Relaxed surfaces of ZrScN2 (P4/mmm)

Miller indices refer to the conventional cell with roughly a = 3.2 Å, c = 4.5 Å. A slab's termination, or an adsorbate's site, needn't be the most stable one. Unless it was free, the lattice is the bulk crystal's, which may come from another functional.

A (001) slab (6 N, 3 Sc and 3 Zr atoms), relaxed in r2SCAN with the first 4 atoms held:
12
Lattice="3.2126 0 0 0 3.2126 0 0 0 26.329" pbc="T T F"
N 0 0 12.032
Sc 1.606 1.606 12.032
Zr 0 0 14.297
N 1.606 1.606 14.297
N 0 0 7.523
Sc 1.606 1.606 7.542
N 1.606 1.606 9.732
Zr 0 0 9.764
Sc 1.606 1.606 16.546
N 0 0 16.591
Zr 0 0 18.712
N 1.606 1.606 18.849

A (110) slab (14 N, 7 Sc and 7 Zr atoms), relaxed in r2SCAN:
28
Lattice="4.5316 0 0 0 4.5433 0 0 0 28.6299" pbc="T T F"
N 2.266 0 7.527
N 0 2.272 7.489
Zr 0 0 7.614
Sc 2.266 2.272 7.582
N 0 0 9.733
Sc 2.266 0 9.797
Zr 0 2.272 9.804
N 2.266 2.272 9.752
Zr 0 0 12.011
Sc 2.266 2.272 12.042
N 2.266 0 12.057
N 0 2.272 12.076
N 0 0 14.315
Sc 2.266 0 14.315
Zr 0 2.272 14.315
N 2.266 2.272 14.315
Zr 0 0 16.619
N 2.266 0 16.573
N 0 2.272 16.553
Sc 2.266 2.272 16.588
Sc 2.266 0 18.833
Zr 0 2.272 18.826
N 0 0 18.897
N 2.266 2.272 18.878
Zr 0 0 21.016
Sc 2.266 2.272 21.048
N 2.266 0 21.103
N 0 2.272 21.141
